Relaxed structures from a DFT study of interstitial H in amorphous Ga-Zn oxide (Ga:Zn = 5:1)

They can include metastable forms and reference structures, such as a clean host or a free molecule. Learned potentials proposed many of the starting structures, and made any amorphous part.

A periodic cell (Ga60HO102Zn12, charge +1), relaxed in HSE06:
175
Lattice="12.7669 0 0 0 12.7669 0 0 0 12.7669" pbc="T T T"
O 0.85 5.144 0.046
O 5.511 11.554 0.077
O 12.271 12.197 0.114
O 7.714 0.488 0.215
O 0.667 2.178 0.233
O 11.059 3.904 0.17
Ga 3.69 7.077 0.172
O 11.978 9.23 0.348
Ga 11.855 1.177 0.42
Ga 5.897 9.803 0.38
Ga 7.181 2.237 0.628
Ga 1.194 8.986 0.601
O 2.731 0.243 0.714
Ga 1.295 11.793 0.715
Zn 10.964 10.922 0.822
O 5.913 4.006 1.047
O 10.543 6.537 0.98
O 4.63 8.585 1.003
O 2.882 3.075 1.184
O 7.585 9.758 1.173
O 8.06 6.017 1.362
Zn 8.269 11.776 1.394
Zn 4.45 12.533 1.376
O 3.031 6.069 1.572
Ga 1.798 1.592 1.675
O 0.544 7.598 1.767
Ga 11.46 7.988 1.774
Ga 4.542 3.066 1.89
Ga 1.113 5.835 1.862
O 1.681 10.28 1.901
Ga 11.228 3.621 1.961
O 11.133 1.783 2.079
O 0.717 0.116 2.211
O 5.252 1.406 2.167
Ga 6.654 5.296 2.28
O 10.12 9.302 2.272
O 7.896 2.183 2.377
O 0.024 4.306 2.549
O 10.112 11.902 2.591
Ga 9.644 6.14 2.655
Ga 8.175 8.864 2.728
Ga 4.873 8.222 2.816
O 9.849 4.329 2.94
O 5.314 6.441 2.884
O 4.388 11.314 2.995
O 7.166 12.123 3.019
Ga 6.722 1.096 3.296
Ga 3.638 5.637 3.375
O 11.25 6.993 3.384
O 6.331 9.131 3.383
Ga 2.784 10.456 3.362
Ga 10.486 0.726 3.484
O 4.299 3.892 3.534
O 1.608 2.083 3.602
O 8.479 7.221 3.617
O 1.756 5.531 3.66
Ga 6.021 10.904 3.746
O 7.017 4.276 3.755
O 3.432 8.765 3.836
Ga 10.269 10.475 3.835
Ga 8.618 3.286 3.896
Ga 0.962 0.346 3.976
Ga 0.773 3.699 4.171
O 8.677 9.607 4.474
O 11.995 0.413 4.569
O 9.235 1.576 4.566
O 1.93 11.657 4.612
O 11.761 9.751 4.72
Ga 5.575 3.55 4.843
Ga 11.84 7.883 4.843
O 6.266 1.772 4.959
O 11.951 3.112 5.165
O 3.668 6.276 5.205
Ga 8.728 7.904 5.426
Ga 1.83 6.101 5.523
O 6.559 11.061 5.499
O 10.031 11.529 5.455
O 9.034 4.086 5.598
O 0.531 7.334 5.73
O 1.585 4.27 5.802
Zn 3.726 8.342 5.798
O 10.445 7.482 6.027
Ga 12.075 1.408 6.145
Ga 8.396 10.895 6.114
O 3.778 10.308 6.189
O 4.128 2.564 6.292
Ga 10.659 3.787 6.277
Ga 11.681 10.873 6.326
O 6.048 4.391 6.358
O 7.515 6.983 6.405
Ga 2.185 11.161 6.416
Zn 8.665 1.242 6.513
O 1.107 1.596 6.674
Zn 7.809 5.07 6.726
Zn 4.962 5.835 6.71
Ga 5.621 1.633 6.817
Ga 2.411 2.906 6.766
O 0.741 10.099 6.821
Ga 5.323 11.024 6.824
O 8.396 9.282 7.094
O 12.17 12.509 7.131
O 10.533 2.007 7.204
O 5.033 7.73 7.162
O 2.513 7.624 7.275
O 8.177 12.25 7.394
O 5.11 12.726 7.465
O 7.21 2.048 7.624
O 11.094 4.973 7.582
Ga 6.755 8.295 7.596
Ga 11.012 6.822 7.663
Ga 0.921 8.455 7.684
O 2.45 12.372 7.776
O 10.926 10.257 7.896
Ga 0.811 0.311 8.245
O 5.992 10.028 8.205
O 2.164 3.643 8.448
O 12.471 7.41 8.451
O 8.361 4.845 8.666
O 4.474 5.525 8.7
Ga 3.714 7.312 8.667
Ga 9.556 9.317 8.732
O 9.698 7.438 8.884
Ga 3.972 12.591 8.968
Ga 10.793 1.487 9.059
Ga 7.582 11.898 9.095
O 12.618 1.635 9.156
Zn 7.699 3.04 9.184
O 6.948 7.499 9.239
Zn 0.526 3.393 9.268
Zn 10.455 4.536 9.36
Ga 11.561 11.166 9.43
O 3.793 1.463 9.598
H 5.532 4.373 9.561
Ga 3.061 4.742 9.574
O 1.401 8.969 9.579
O 0.525 11.723 9.612
Ga 8.353 6.381 9.653
O 8.383 10.349 9.714
O 2.312 6.364 9.789
O 10.446 12.61 9.792
O 9.678 2.757 9.858
Ga 5.175 10.08 9.938
O 3.518 11.024 9.87
O 4.438 8.347 9.996
O 5.866 11.884 10.03
O 5.881 3.698 10.195
O 12.178 4.336 10.35
O 10.925 9.713 10.31
O 7.897 0.434 10.417
Ga 1.791 10.576 10.351
Ga 1.186 7.465 10.632
Ga 5.941 7.476 10.831
Ga 4.516 2.456 10.862
O 3.094 3.703 11.168
O 9.905 5.322 11.216
O 7.482 6.289 11.341
Ga 9.396 0.072 11.438
O 12.297 7.067 11.359
O 6.333 9.276 11.412
Ga 11.157 8.483 11.571
Zn 8.43 9.77 11.597
Ga 6.385 0.032 11.665
Ga 9.745 3.259 11.761
Ga 11.897 5.279 11.905
O 4.967 6.304 11.907
O 9.393 8.13 11.902
Zn 6.405 4.739 11.96
O 10.373 1.478 12.114
O 5.562 1.675 12.118
O 7.984 3.397 12.224
O 2.172 7.855 12.235
O 1.561 10.48 12.153
Ga 1.796 3.616 12.535
Ga 9.009 6.423 12.536
O 9.394 11.293 12.454

A periodic cell (Ga60HO102Zn12, charge +1), relaxed in r2SCAN:
175
Lattice="12.7669 0 0 0 12.7669 0 0 0 12.7669" pbc="T T T"
O 5.454 11.532 0.03
Ga 3.688 7.058 0.144
O 12.248 12.175 0.111
O 10.952 3.918 0.186
O 0.783 5.241 0.245
O 7.61 0.499 0.291
O 12 9.217 0.296
O 0.541 2.223 0.368
Ga 5.891 9.8 0.352
Ga 11.781 1.13 0.499
Ga 7.163 2.27 0.607
Ga 1.216 8.988 0.564
O 2.695 0.297 0.678
Ga 1.285 11.806 0.674
Zn 10.956 10.874 0.814
O 10.64 6.51 0.88
O 5.906 3.987 1.01
O 4.627 8.576 0.958
O 7.582 9.764 1.147
O 2.811 3.123 1.26
O 8.143 6.015 1.302
Zn 4.419 12.545 1.315
Zn 8.283 11.791 1.381
O 3.037 6.118 1.605
Ga 1.761 1.605 1.716
Ga 11.485 8.001 1.73
O 0.578 7.681 1.838
Ga 4.509 3.061 1.859
O 1.688 10.311 1.854
Ga 11.262 3.599 1.963
Ga 1.104 5.905 1.993
O 0.699 0.109 2.22
O 5.2 1.397 2.164
O 11.09 1.769 2.152
Ga 6.688 5.324 2.156
O 10.136 9.309 2.222
O 7.87 2.221 2.393
O 0.007 4.321 2.64
Ga 9.671 6.132 2.602
O 10.102 11.904 2.591
Ga 8.163 8.868 2.695
O 5.368 6.44 2.829
Ga 4.865 8.213 2.767
O 9.896 4.337 2.955
O 4.383 11.346 2.966
O 7.183 12.108 3.027
Ga 6.699 1.072 3.236
O 11.253 6.983 3.326
Ga 2.776 10.48 3.319
Ga 3.668 5.65 3.359
O 6.315 9.125 3.37
O 4.352 3.902 3.522
Ga 10.46 0.692 3.556
O 8.488 7.222 3.567
O 1.596 2.087 3.658
O 7.165 4.405 3.691
O 1.788 5.526 3.73
Ga 6.003 10.902 3.733
O 3.409 8.775 3.762
Ga 10.265 10.465 3.812
Ga 8.695 3.267 3.879
Ga 0.946 0.344 3.988
Ga 0.785 3.725 4.245
O 8.664 9.617 4.436
O 11.991 0.393 4.621
O 9.21 1.562 4.62
O 1.91 11.644 4.596
Ga 5.785 3.657 4.651
O 11.754 9.744 4.695
Ga 11.83 7.87 4.802
O 6.152 1.801 4.885
O 3.756 6.341 5.137
O 11.974 3.12 5.257
Ga 8.698 7.899 5.384
O 10.034 11.542 5.44
O 6.544 11.078 5.493
O 9.014 4.018 5.636
Ga 1.921 6.163 5.622
O 0.516 7.335 5.699
Zn 3.736 8.386 5.693
O 1.631 4.321 5.879
O 10.418 7.441 5.972
O 3.763 10.31 6.13
Ga 8.39 10.926 6.097
Ga 12.105 1.394 6.195
O 5.952 4.375 6.288
O 7.45 6.959 6.343
Ga 11.69 10.878 6.304
Ga 10.641 3.748 6.363
Ga 2.162 11.141 6.394
Zn 5.189 6.088 6.54
Zn 8.703 1.308 6.666
Ga 5.668 1.476 6.697
O 1.144 1.585 6.701
O 4.134 2.621 6.7
Zn 7.817 5.066 6.704
H 4.613 3.489 6.791
O 0.729 10.063 6.801
Ga 5.304 10.96 6.821
Ga 2.27 2.986 6.964
O 8.408 9.275 7.045
O 5.07 7.965 7.067
O 2.507 7.539 7.171
O 12.21 12.492 7.183
O 10.577 1.98 7.266
O 8.146 12.288 7.388
O 5.059 12.689 7.425
O 7.092 2.095 7.629
Ga 10.985 6.821 7.626
Ga 6.798 8.34 7.614
Ga 0.904 8.393 7.618
O 10.973 4.977 7.651
O 2.478 12.33 7.741
O 10.913 10.227 7.851
O 6.095 10.123 8.245
Ga 0.889 0.282 8.303
O 4.588 5.68 8.404
O 12.493 7.309 8.407
O 2.36 3.698 8.607
O 8.032 4.805 8.621
Ga 3.709 7.314 8.604
Ga 9.557 9.29 8.732
O 9.691 7.412 8.842
Zn 6.709 3.48 8.912
Ga 3.97 12.524 8.998
Ga 10.972 1.535 9.137
Ga 7.518 11.857 9.078
O 0.044 1.644 9.245
O 7.052 7.535 9.235
Ga 11.584 11.145 9.364
Zn 11.016 4.524 9.495
O 1.471 8.832 9.513
Ga 3.558 4.706 9.602
Ga 8.406 6.268 9.632
O 0.56 11.632 9.588
O 8.405 10.351 9.705
O 3.401 1.223 9.811
O 2.546 6.269 9.848
O 3.51 10.893 9.786
O 10.537 12.628 9.783
O 10.042 2.879 9.906
Zn 1.039 3.172 9.863
O 4.498 8.319 9.931
Ga 5.189 10.061 9.947
O 5.776 11.947 10.004
O 5.233 3.728 10.213
O 10.931 9.702 10.265
Ga 1.802 10.453 10.309
O 7.903 0.313 10.464
O 12.564 4.373 10.617
Ga 1.265 7.306 10.582
Ga 5.977 7.438 10.778
Ga 4.205 2.293 10.987
O 9.938 5.373 11.086
O 2.764 3.54 11.215
O 7.459 6.207 11.309
O 12.336 7.057 11.306
Ga 9.464 0.007 11.375
O 6.352 9.265 11.389
Ga 11.188 8.463 11.516
Zn 8.429 9.758 11.586
Ga 6.371 0.042 11.671
Ga 9.71 3.22 11.71
Zn 6.268 4.642 11.796
O 4.95 6.276 11.863
O 9.409 8.128 11.874
O 5.463 1.638 12.127
O 7.924 3.388 12.129
Ga 11.875 5.352 12.069
O 1.575 10.469 12.116
O 10.293 1.429 12.197
O 2.173 7.827 12.208
Ga 9.023 6.403 12.448
O 9.388 11.277 12.459
Ga 1.634 3.683 12.659

A periodic cell (Ga60HO102Zn12, charge +1), relaxed in HSE06:
175
Lattice="12.7669 0 0 0 12.7669 0 0 0 12.7669" pbc="T T T"
O 5.473 11.535 0.035
O 12.251 12.182 0.135
O 10.986 3.898 0.205
Ga 3.709 7.072 0.163
O 7.619 0.506 0.282
O 0.791 5.224 0.254
O 11.999 9.206 0.297
Ga 5.905 9.803 0.348
O 0.555 2.211 0.37
Ga 11.784 1.139 0.5
Ga 7.178 2.275 0.601
Ga 1.212 8.988 0.575
O 2.695 0.283 0.687
Ga 1.285 11.802 0.681
Zn 10.959 10.871 0.815
O 10.629 6.517 0.897
O 5.91 3.991 1.008
O 4.647 8.585 0.968
O 7.593 9.766 1.14
O 2.82 3.107 1.257
O 8.137 6.007 1.286
Zn 4.422 12.539 1.319
Zn 8.284 11.8 1.383
O 3.045 6.125 1.607
Ga 1.767 1.594 1.718
Ga 11.483 7.999 1.734
O 0.574 7.673 1.835
Ga 4.517 3.064 1.85
O 1.697 10.307 1.857
Ga 11.266 3.597 1.98
Ga 1.11 5.903 1.991
O 0.714 0.102 2.23
O 5.199 1.402 2.156
O 11.096 1.767 2.157
Ga 6.69 5.326 2.155
O 10.146 9.319 2.23
O 7.859 2.228 2.391
Ga 9.671 6.134 2.588
O 10.097 11.905 2.61
O 0.004 4.322 2.657
Ga 8.178 8.88 2.687
O 5.371 6.444 2.827
Ga 4.881 8.22 2.773
O 9.892 4.341 2.951
O 4.385 11.353 2.979
O 7.173 12.119 3.024
Ga 6.691 1.08 3.227
O 11.244 6.996 3.333
Ga 2.781 10.484 3.323
Ga 3.671 5.653 3.354
O 6.328 9.141 3.354
O 4.363 3.911 3.506
O 8.489 7.229 3.544
Ga 10.463 0.695 3.558
O 1.594 2.079 3.658
O 7.168 4.401 3.686
O 1.796 5.516 3.717
Ga 6.007 10.907 3.732
O 3.429 8.788 3.763
Ga 10.266 10.467 3.825
Ga 8.7 3.269 3.877
Ga 0.944 0.34 3.993
Ga 0.783 3.711 4.246
O 8.668 9.61 4.436
O 11.991 0.406 4.622
O 9.21 1.567 4.613
Ga 5.786 3.654 4.638
O 1.908 11.642 4.6
O 11.745 9.741 4.715
Ga 11.828 7.869 4.808
O 6.137 1.8 4.875
O 3.735 6.348 5.13
O 11.978 3.121 5.276
Ga 8.698 7.896 5.363
O 6.543 11.074 5.492
O 10.028 11.53 5.454
O 9.022 4.016 5.633
Ga 1.907 6.155 5.597
O 0.518 7.328 5.69
Zn 3.717 8.393 5.702
O 1.633 4.316 5.866
O 10.408 7.439 5.966
O 3.756 10.319 6.136
Ga 8.386 10.924 6.109
Ga 12.107 1.394 6.2
O 5.936 4.38 6.267
O 7.455 6.971 6.331
Ga 11.681 10.869 6.321
Ga 10.64 3.743 6.372
Ga 2.154 11.139 6.397
Zn 5.154 6.083 6.533
Zn 8.697 1.306 6.672
Ga 5.648 1.476 6.683
O 1.141 1.585 6.708
O 4.125 2.628 6.681
Zn 7.803 5.07 6.671
H 4.608 3.49 6.761
O 0.727 10.059 6.81
Ga 5.298 10.971 6.813
Ga 2.264 2.986 6.958
O 8.4 9.28 7.05
O 5.065 7.962 7.053
O 2.5 7.549 7.183
O 12.213 12.488 7.171
O 10.578 1.976 7.272
O 8.132 12.284 7.395
O 5.039 12.694 7.415
O 7.07 2.095 7.61
Ga 10.966 6.817 7.617
Ga 0.904 8.395 7.635
Ga 6.785 8.35 7.59
O 10.968 4.978 7.653
O 2.464 12.319 7.751
O 10.9 10.242 7.87
O 6.077 10.126 8.234
Ga 0.874 0.263 8.303
O 4.566 5.68 8.394
O 12.456 7.342 8.39
O 2.359 3.692 8.601
O 8.016 4.811 8.597
Ga 3.706 7.314 8.604
Ga 9.55 9.287 8.73
O 9.67 7.406 8.837
Zn 6.7 3.481 8.895
Ga 3.964 12.521 8.997
Ga 10.973 1.532 9.146
Ga 7.517 11.846 9.085
O 0.042 1.627 9.243
O 7.012 7.544 9.213
Ga 11.568 11.138 9.391
Zn 11.024 4.526 9.502
O 1.465 8.825 9.533
Ga 3.548 4.703 9.59
Ga 8.35 6.291 9.576
O 0.546 11.616 9.59
O 8.399 10.339 9.705
O 3.427 1.226 9.809
O 3.506 10.901 9.802
O 10.538 12.631 9.8
O 10.055 2.878 9.916
Zn 1.05 3.146 9.868
O 2.557 6.268 9.864
O 4.493 8.324 9.924
Ga 5.184 10.064 9.938
O 5.777 11.942 10
O 5.228 3.742 10.209
O 10.923 9.685 10.273
Ga 1.797 10.453 10.318
O 7.9 0.298 10.467
O 12.579 4.356 10.614
Ga 1.293 7.311 10.616
Ga 5.973 7.455 10.778
Ga 4.215 2.301 10.981
O 9.989 5.34 11.14
O 2.763 3.527 11.216
O 7.481 6.208 11.271
O 12.358 7.046 11.314
Ga 9.457 0.021 11.389
O 6.346 9.268 11.385
Ga 11.2 8.444 11.516
Zn 8.455 9.755 11.589
Ga 6.371 0.045 11.668
Ga 9.732 3.24 11.719
Zn 6.282 4.652 11.796
O 4.98 6.304 11.885
O 9.423 8.115 11.872
O 5.478 1.647 12.112
O 7.942 3.396 12.136
Ga 11.889 5.328 12.061
O 1.562 10.466 12.121
O 10.299 1.437 12.199
O 2.191 7.835 12.232
Ga 9.033 6.392 12.437
O 9.394 11.286 12.461
Ga 1.643 3.671 12.665

A periodic cell (Ga60HO102Zn12, charge +1), relaxed in r2SCAN:
175
Lattice="12.7669 0 0 0 12.7669 0 0 0 12.7669" pbc="T T T"
O 5.452 11.502 0.002
Ga 3.61 7.044 0.09
O 12.251 12.124 0.112
O 10.955 3.952 0.154
O 0.807 5.207 0.204
O 7.557 0.491 0.34
O 0.575 2.197 0.348
O 11.979 9.19 0.277
Ga 5.896 9.776 0.333
Ga 1.183 8.963 0.516
Ga 11.833 1.071 0.588
O 2.708 0.247 0.727
Ga 7.199 2.249 0.725
Ga 1.289 11.771 0.683
Zn 10.941 10.845 0.822
O 10.587 6.521 0.904
O 4.663 8.477 0.887
O 5.949 3.944 1.032
O 7.577 9.754 1.145
O 2.859 3.088 1.231
Zn 4.471 12.546 1.304
O 8.104 5.983 1.355
Zn 8.282 11.794 1.396
O 3.039 6.087 1.563
Ga 1.789 1.589 1.711
Ga 11.473 7.997 1.732
O 0.567 7.656 1.796
O 1.672 10.271 1.845
Ga 4.542 3.043 1.898
Ga 11.217 3.626 1.958
Ga 1.105 5.892 1.957
O 0.651 0.122 2.193
O 5.265 1.387 2.166
O 11.106 1.798 2.18
O 10.15 9.338 2.218
Ga 6.693 5.245 2.271
O 7.939 2.184 2.458
O 12.752 4.341 2.617
Ga 9.659 6.138 2.625
O 10.095 11.949 2.605
Ga 4.876 8.178 2.723
Ga 8.162 8.871 2.698
O 5.355 6.408 2.824
O 4.397 11.305 2.936
O 9.843 4.336 2.959
O 7.191 12.095 3.048
Ga 6.732 1.066 3.305
O 11.258 6.996 3.338
Ga 2.788 10.448 3.29
Ga 3.677 5.625 3.35
O 6.307 9.104 3.352
O 4.322 3.879 3.547
Ga 10.439 0.734 3.591
O 1.585 2.085 3.632
O 8.509 7.245 3.592
O 1.794 5.55 3.693
O 3.42 8.732 3.727
Ga 6.01 10.882 3.733
O 7.022 4.296 3.817
Ga 10.265 10.503 3.81
Ga 0.931 0.336 3.966
Ga 8.632 3.293 3.957
Ga 0.757 3.72 4.218
O 8.667 9.65 4.42
O 11.992 0.396 4.63
O 1.925 11.642 4.552
O 9.225 1.6 4.691
O 11.756 9.773 4.684
Ga 11.833 7.903 4.8
O 6.255 1.761 4.947
Ga 5.563 3.558 4.916
O 11.974 3.118 5.238
O 3.768 6.282 5.161
Ga 8.744 7.971 5.4
O 6.549 11.051 5.496
O 10.039 11.558 5.45
O 9.072 4.09 5.648
Ga 1.911 6.163 5.562
O 0.525 7.357 5.691
Zn 3.793 8.34 5.659
O 1.597 4.328 5.846
O 10.456 7.489 6.008
O 3.774 10.271 6.096
Ga 8.39 10.971 6.111
Ga 12.125 1.412 6.198
O 4.144 2.578 6.245
O 7.481 7.046 6.327
Ga 11.691 10.908 6.302
Ga 2.184 11.132 6.348
Ga 10.68 3.767 6.379
O 6.094 4.414 6.452
Zn 8.622 1.384 6.697
Ga 5.566 1.491 6.72
O 1.177 1.598 6.689
Zn 7.915 5.198 6.677
Zn 5.128 5.995 6.657
Ga 2.434 2.938 6.754
O 0.735 10.078 6.758
Ga 5.303 10.938 6.815
O 2.517 7.529 7.139
O 5.069 7.899 7.088
O 8.428 9.326 7.056
O 12.219 12.517 7.196
O 10.607 2.013 7.288
O 8.165 12.324 7.402
O 5.061 12.65 7.429
Ga 6.811 8.334 7.618
Ga 0.921 8.409 7.556
O 7.001 2.066 7.684
O 11.024 5.001 7.663
Ga 11.024 6.846 7.665
O 2.487 12.288 7.723
O 10.962 10.223 7.859
O 6.064 10.075 8.236
Ga 0.926 0.303 8.276
H 2.121 4.749 8.307
O 2.37 3.817 8.435
O 12.573 7.295 8.425
Zn 6.525 3.719 8.592
O 8.068 4.869 8.611
O 4.673 5.76 8.637
Ga 3.7 7.364 8.578
Ga 9.559 9.326 8.72
O 9.729 7.455 8.855
Ga 3.975 12.536 8.973
Ga 11.035 1.539 9.131
Ga 7.554 11.928 9.094
O 0.113 1.671 9.246
O 7.112 7.558 9.256
Ga 11.627 11.14 9.37
Zn 10.916 4.518 9.501
O 1.507 8.873 9.452
O 3.44 1.353 9.6
O 0.592 11.659 9.589
O 2.413 6.23 9.721
Ga 8.462 6.277 9.694
O 8.412 10.391 9.7
Zn 1.1 3.227 9.806
O 3.537 10.954 9.849
O 10.591 12.634 9.786
O 4.468 8.346 9.939
O 10.076 2.834 9.959
Ga 5.21 10.084 9.954
O 5.816 11.963 9.989
Ga 3.843 5.066 10.165
O 5.331 3.763 10.268
O 10.936 9.719 10.283
Ga 1.823 10.469 10.302
Ga 1.161 7.327 10.449
O 7.95 0.324 10.515
O 12.554 4.388 10.534
Ga 5.951 7.41 10.713
Ga 4.259 2.308 10.871
O 9.836 5.45 11.028
O 2.797 3.596 11.16
O 12.285 7.049 11.283
O 7.347 6.21 11.379
O 6.346 9.235 11.372
Ga 9.529 12.733 11.37
Ga 11.129 8.449 11.516
O 4.683 6.154 11.62
Zn 8.403 9.765 11.568
Ga 6.382 0.053 11.674
Ga 9.752 3.094 11.757
Zn 6.457 4.489 11.783
O 9.353 8.12 11.873
Ga 11.921 5.328 12.017
O 5.391 1.591 12.082
O 2.108 7.801 12.129
O 1.58 10.454 12.106
O 8.006 3.326 12.236
O 10.335 1.36 12.271
Ga 8.977 6.4 12.494
O 9.377 11.261 12.472
Ga 1.676 3.649 12.651

A periodic cell (Ga60HO102Zn12, charge +1), relaxed in HSE06:
175
Lattice="12.7669 0 0 0 12.7669 0 0 0 12.7669" pbc="T T T"
O 5.467 11.502 0.012
O 10.961 3.966 0.148
Ga 3.632 7.057 0.107
O 12.258 12.128 0.131
O 0.824 5.189 0.206
O 7.565 0.494 0.332
O 0.587 2.194 0.349
O 11.982 9.181 0.276
Ga 5.911 9.777 0.331
Ga 1.18 8.972 0.532
Ga 11.841 1.076 0.583
O 2.709 0.241 0.742
Ga 7.209 2.247 0.722
Ga 1.293 11.772 0.693
Zn 10.944 10.841 0.82
O 10.575 6.533 0.915
O 4.684 8.48 0.899
O 5.955 3.944 1.031
O 7.589 9.755 1.14
O 2.87 3.075 1.233
O 8.101 5.974 1.348
Zn 4.474 12.54 1.313
Zn 8.284 11.802 1.399
O 3.049 6.093 1.563
Ga 1.791 1.583 1.716
Ga 11.47 7.998 1.735
O 0.562 7.649 1.79
Ga 4.552 3.043 1.894
O 1.682 10.272 1.852
Ga 11.216 3.633 1.952
Ga 1.113 5.893 1.951
O 0.66 0.12 2.2
O 5.274 1.392 2.158
O 11.108 1.805 2.169
O 10.163 9.352 2.225
Ga 6.694 5.245 2.268
O 7.935 2.188 2.455
O 12.746 4.342 2.619
Ga 9.658 6.143 2.618
O 10.091 11.955 2.621
Ga 4.892 8.182 2.733
Ga 8.175 8.886 2.694
O 5.358 6.41 2.827
O 9.844 4.342 2.951
O 4.397 11.313 2.954
O 7.182 12.104 3.047
Ga 6.732 1.073 3.301
Ga 3.68 5.626 3.348
O 11.251 7.01 3.34
O 6.318 9.121 3.336
Ga 2.795 10.45 3.3
O 4.337 3.887 3.536
Ga 10.441 0.746 3.582
O 1.578 2.077 3.63
O 8.511 7.257 3.573
O 1.8 5.538 3.673
O 3.44 8.743 3.731
Ga 6.013 10.889 3.736
O 7.028 4.291 3.806
Ga 10.267 10.511 3.822
Ga 0.927 0.329 3.97
Ga 8.639 3.299 3.953
Ga 0.743 3.705 4.21
O 8.672 9.649 4.418
O 11.988 0.41 4.622
O 1.921 11.639 4.558
O 9.225 1.606 4.681
O 11.75 9.775 4.699
Ga 11.835 7.906 4.802
O 6.236 1.756 4.937
Ga 5.572 3.554 4.903
O 11.97 3.118 5.247
O 3.742 6.285 5.158
Ga 8.744 7.972 5.385
Ga 1.892 6.152 5.529
O 6.549 11.048 5.498
O 10.032 11.546 5.466
O 9.075 4.091 5.644
O 0.539 7.362 5.669
Zn 3.777 8.343 5.676
O 1.591 4.322 5.821
O 10.451 7.492 5.996
O 3.77 10.278 6.104
Ga 8.385 10.967 6.124
Ga 12.121 1.412 6.196
O 4.131 2.58 6.24
O 7.492 7.054 6.318
Ga 11.682 10.899 6.317
Ga 10.674 3.763 6.381
O 6.083 4.419 6.431
Ga 2.178 11.128 6.354
Zn 8.614 1.377 6.699
Ga 5.544 1.491 6.711
O 1.168 1.596 6.684
Ga 2.421 2.936 6.74
Zn 7.901 5.198 6.664
Zn 5.089 5.978 6.657
O 0.734 10.075 6.771
Ga 5.302 10.943 6.814
O 5.07 7.883 7.085
O 8.421 9.326 7.058
O 2.514 7.547 7.157
O 12.218 12.514 7.18
O 10.605 2.01 7.29
O 8.15 12.319 7.41
O 5.045 12.651 7.426
Ga 11.005 6.846 7.65
Ga 6.808 8.323 7.611
Ga 0.921 8.411 7.576
O 6.982 2.067 7.664
O 11.01 5.003 7.659
O 2.474 12.286 7.729
O 10.95 10.236 7.876
O 6.051 10.066 8.227
Ga 0.908 0.288 8.271
H 2.126 4.746 8.304
O 2.346 3.811 8.416
O 12.543 7.314 8.397
Zn 6.534 3.71 8.594
O 8.058 4.875 8.604
O 4.641 5.745 8.631
Ga 3.702 7.359 8.578
Ga 9.553 9.32 8.715
O 9.715 7.453 8.843
Ga 3.965 12.532 8.971
Ga 11.033 1.534 9.131
Ga 7.553 11.914 9.102
O 0.107 1.658 9.238
O 7.1 7.549 9.25
Ga 11.614 11.132 9.393
Zn 10.909 4.524 9.501
O 1.483 8.874 9.484
O 3.461 1.347 9.611
O 0.579 11.649 9.589
O 2.416 6.232 9.746
Ga 8.454 6.277 9.691
O 8.41 10.38 9.698
Zn 1.096 3.218 9.792
O 10.592 12.636 9.798
O 4.471 8.344 9.931
Ga 5.206 10.081 9.944
O 3.533 10.954 9.852
O 10.083 2.831 9.961
O 5.818 11.95 9.99
Ga 3.85 5.078 10.185
O 5.337 3.775 10.276
O 10.931 9.705 10.29
Ga 1.818 10.476 10.312
O 7.947 0.309 10.517
O 12.55 4.369 10.53
Ga 1.201 7.34 10.502
Ga 5.955 7.42 10.714
Ga 4.273 2.316 10.866
O 9.828 5.457 11.018
O 2.81 3.596 11.161
O 12.305 7.038 11.289
O 7.348 6.216 11.375
O 6.339 9.235 11.37
Ga 9.524 12.743 11.378
Ga 11.139 8.431 11.514
O 4.685 6.175 11.621
Zn 8.424 9.763 11.567
Ga 6.381 0.051 11.674
Ga 9.763 3.098 11.755
Zn 6.479 4.487 11.784
O 9.365 8.114 11.874
Ga 11.952 5.312 12.006
O 5.405 1.595 12.069
O 1.576 10.458 12.115
O 8.021 3.321 12.24
O 2.126 7.815 12.16
O 10.346 1.366 12.266
Ga 8.981 6.399 12.492
O 9.385 11.27 12.471
Ga 1.699 3.636 12.656
